Relaxed crystal structures

La2TbTiO6 (Pmmm), relaxed in r2SCAN+U:
{"group": "Pmmm", "cell": {"a": 3.75, "b": 5.688, "c": 7.258}, "sites": [["La", "2q", 0, 0, 0.2495], ["Tb", "1f", 0.5, 0.5, 0], ["Ti", "1h", 0.5, 0.5, 0.5], ["O", "2m", 0, 0.2526, 0], ["O", "4v", 0.5, 0.2674, 0.3065]]}

La2TbTiO6 (P21/c), relaxed in r2SCAN+U:
{"group": "P2_1/n", "cell": {"a": 5.766, "b": 5.921, "c": 8.219, "beta": 89.01}, "sites": [["La", "4e", 0.9851, 0.0548, 0.2481], ["Tb", "2b", 0.5, 0, 0], ["Ti", "2c", 0, 0.5, 0], ["O", "4e", 0.1136, 0.4621, 0.2368], ["O", "4e", 0.7096, 0.3136, 0.0547], ["O", "4e", 0.1878, 0.2065, 0.9374]]}

La2TbTiO6 (Ibca), relaxed in r2SCAN+U:
{"group": "Ibca", "cell": {"a": 10.721, "b": 10.966, "c": 10.645}, "sites": [["Ti", "8b", 0.25, 0.25, 0.25], ["La", "8c", 0.9724, 0, 0.25], ["La", "8d", 0.25, 0.9663, 0], ["Tb", "8e", 0, 0.25, 0.9633], ["O", "16f", 0.388, 0.1607, 0.3812], ["O", "16f", 0.367, 0.3702, 0.1675], ["O", "16f", 0.1504, 0.373, 0.3843]]}

La2TbTiO6 (Cmc21), relaxed in r2SCAN+U:
{"group": "Cmc2_1", "cell": {"a": 9.361, "b": 11.516, "c": 5.692}, "sites": [["La", "8b", 0.2006, 0.1111, 0.43], ["Tb", "4a", 0, 0.4019, 0.3796], ["Ti", "4a", 0, 0.1899, -0.0433], ["O", "8b", 0.3478, -0.0182, 0.6567], ["O", "8b", 0.1443, 0.27, 0.1586], ["O", "4a", 0, 0.0421, 0.0905], ["O", "4a", 0, 0.2247, 0.6331]]}

La2TbTiO6 (P21/m), relaxed in r2SCAN+U:
{"group": "P2_1/m", "cell": {"a": 5.876, "b": 8.373, "c": 5.755, "beta": 88.59}, "sites": [["La", "2e", 0.0624, 0.25, 0.9837], ["La", "2e", 0.5408, 0.25, 0.5063], ["Ti", "2b", 0.5, 0, 0], ["Tb", "2c", 0, 0, 0.5], ["O", "2e", 0.4544, 0.25, 0.111], ["O", "2e", 0.9541, 0.25, 0.3816], ["O", "4f", 0.3086, 0.0623, 0.7081], ["O", "4f", 0.2155, 0.9424, 0.1807]]}

La2TbTiO6 (P21/c), relaxed in r2SCAN+U:
{"group": "P2_1/c", "cell": {"a": 8.235, "b": 5.728, "c": 6, "beta": 88.51}, "sites": [["La", "4e", 0.2279, 0.9802, 0.0558], ["Ti", "2c", 0, 0.5, 0], ["Tb", "2d", 0.5, 0.5, 0], ["O", "4e", 0.2311, 0.1074, 0.4627], ["O", "4e", 0.0473, 0.7039, 0.2964], ["O", "4e", 0.4234, 0.6876, 0.3101]]}

La2TbScO6 (P21/c), no spin, relaxed in r2SCAN+U:
{"group": "P2_1/c", "cell": {"a": 8.384, "b": 5.773, "c": 5.97, "beta": 89.29}, "sites": [["La", "4e", 0.2348, 0.9853, 0.0494], ["Sc", "2c", 0, 0.5, 0], ["Tb", "2d", 0.5, 0.5, 0], ["O", "4e", 0.2384, 0.1139, 0.4537], ["O", "4e", 0.0519, 0.7066, 0.2943], ["O", "4e", 0.4247, 0.6865, 0.3111]]}

La2TbScO6 (P21/m), no spin, relaxed in r2SCAN+U:
{"group": "P2_1/m", "cell": {"a": 5.968, "b": 8.369, "c": 5.782, "beta": 90}, "sites": [["La", "2e", 0.0545, 0.25, 0.9869], ["La", "2e", 0.5457, 0.25, 0.5176], ["Sc", "2b", 0.5, 0, 0], ["Tb", "2c", 0, 0, 0.5], ["O", "2e", 0.4529, 0.25, 0.1164], ["O", "2e", 0.9485, 0.25, 0.3778], ["O", "4f", 0.3098, 0.0639, 0.7082], ["O", "4f", 0.2071, 0.9385, 0.1865]]}

La2TbTiO6 (Pmc21), relaxed in r2SCAN+U:
{"group": "Pmc2_1", "cell": {"a": 32.947, "b": 5.742, "c": 5.979}, "sites": [["La", "2a", 0, 0.7338, 0.055], ["La", "4c", 0.1155, 0.765, 0.937], ["La", "4c", 0.23, 0.7303, 0.0585], ["La", "4c", 0.3657, 0.7753, 0.9625], ["La", "2b", 0.5, 0.7282, 0.0658], ["Ti", "4c", 0.0581, 0.2497, -0.0042], ["Ti", "4c", 0.1746, 0.2445, -0.0027], ["Tb", "4c", 0.2996, 0.2563, 0.0121], ["Tb", "4c", 0.4329, 0.2509, 0.0145], ["O", "2a", 0, 0.8397, 0.475], ["O", "4c", 0.1162, 0.6611, 0.5175], ["O", "4c", 0.2322, 0.8578, 0.4681], ["O", "4c", 0.3661, 0.6189, 0.5718], ["O", "2b", 0.5, 0.8782, 0.4575], ["O", "4c", 0.0475, 0.4554, 0.2927], ["O", "4c", 0.0682, 0.0449, 0.6991], ["O", "4c", 0.1845, 0.4551, 0.2941], ["O", "4c", 0.1625, 0.0454, 0.6996], ["O", "4c", 0.2784, 0.4397, 0.3176], ["O", "4c", 0.3189, 0.0543, 0.711], ["O", "4c", 0.4533, 0.4427, 0.318], ["O", "4c", 0.4125, 0.0558, 0.712]]}

La2TbTiO6 (Pmn21), relaxed in r2SCAN+U:
{"group": "Pmn2_1", "cell": {"a": 8.293, "b": 23.304, "c": 5.801}, "sites": [["Ti", "4b", 0.2499, 0.0577, 0.0044], ["Ti", "4b", 0.2515, 0.1759, 0.5], ["Tb", "4b", 0.2494, 0.3015, -0.0085], ["Tb", "4b", 0.2491, 0.4326, 0.4911], ["La", "2a", 0, 0.0658, 0.5073], ["La", "2a", 0, 0.1784, 1.0102], ["La", "2a", 0, 0.3101, 0.499], ["La", "2a", 0, 0.4486, 0.9776], ["La", "2a", 0.5, 0.0497, 0.5028], ["La", "2a", 0.5, 0.1619, 0.0097], ["La", "2a", 0.5, 0.2821, 0.4731], ["La", "2a", 0.5, 0.4181, 0.0089], ["O", "2a", 0, 0.057, 0.0866], ["O", "2a", 0, 0.1669, 0.4119], ["O", "2a", 0, 0.2818, 0.1164], ["O", "2a", 0, 0.4124, 0.355], ["O", "2a", 0.5, 0.0569, 0.9201], ["O", "2a", 0.5, 0.1761, 0.5954], ["O", "2a", 0.5, 0.3132, 0.8612], ["O", "2a", 0.5, 0.4503, 0.6276], ["O", "4b", 0.2078, 0.0097, 0.7115], ["O", "4b", 0.2956, 0.1062, 0.2998], ["O", "4b", 0.2071, 0.1268, 0.801], ["O", "4b", 0.3108, 0.2224, 0.2042], ["O", "4b", 0.199, 0.2477, 0.6721], ["O", "4b", 0.3192, 0.3515, 0.3035], ["O", "4b", 0.1824, 0.3827, 0.8067], ["O", "4b", 0.3175, 0.4841, 0.1761]]}

LaTbO3 (Pnma), no spin, relaxed in r2SCAN+U:
{"group": "Pnma", "cell": {"a": 6.118, "b": 8.561, "c": 5.907}, "sites": [["La", "4c", 0.0492, 0.25, 0.4844], ["Tb", "4a", 0, 0, 0], ["O", "4c", 0.4381, 0.25, 0.6321], ["O", "8d", 0.1923, 0.5703, 0.6901]]}

La2TbTiO6 (P21/c), relaxed in r2SCAN+U:
{"group": "P2_1/c", "cell": {"a": 14.019, "b": 5.976, "c": 10.034, "beta": 90.49}, "sites": [["Ti", "2c", 0, 0.5, 0], ["Ti", "4e", 0.1596, 0.0054, 0.162], ["Tb", "4e", 0.331, 0.506, 0.336], ["Tb", "2d", 0.5, 0, 0.5], ["La", "4e", 0.0703, 0.0549, 0.8236], ["La", "4e", 0.3947, 0.052, 0.1675], ["La", "4e", 0.7666, 0.0478, 0.4964], ["O", "4e", 0.1048, 0.4644, 0.8513], ["O", "4e", 0.9194, 0.2994, 0.8675], ["O", "4e", 0.0479, 0.2198, 0.0921], ["O", "4e", 0.4639, 0.4323, 0.2177], ["O", "4e", 0.6013, 0.2915, 0.5049], ["O", "4e", 0.3668, 0.1986, 0.4545], ["O", "4e", 0.7995, 0.4661, 0.5244], ["O", "4e", 0.2381, 0.2986, 0.1973], ["O", "4e", 0.7311, 0.1823, 0.758]]}

La2TbTiO6 (P-62m), relaxed in r2SCAN+U:
{"group": "P-62m", "cell": {"a": 6.766, "c": 12.026}, "sites": [["La", "6i", 0.3341, 0, 0.2693], ["Tb", "1a", 0, 0, 0], ["Tb", "2c", "1/3", "2/3", 0], ["Ti", "3g", 0.7558, 0, 0.5], ["O", "2e", 0, 0, 0.1847], ["O", "3f", 0.3338, 0, 0], ["O", "3g", 0.31, 0, 0.5], ["O", "4h", "1/3", "2/3", 0.1853], ["O", "6i", 0.6621, 0, 0.3516]]}
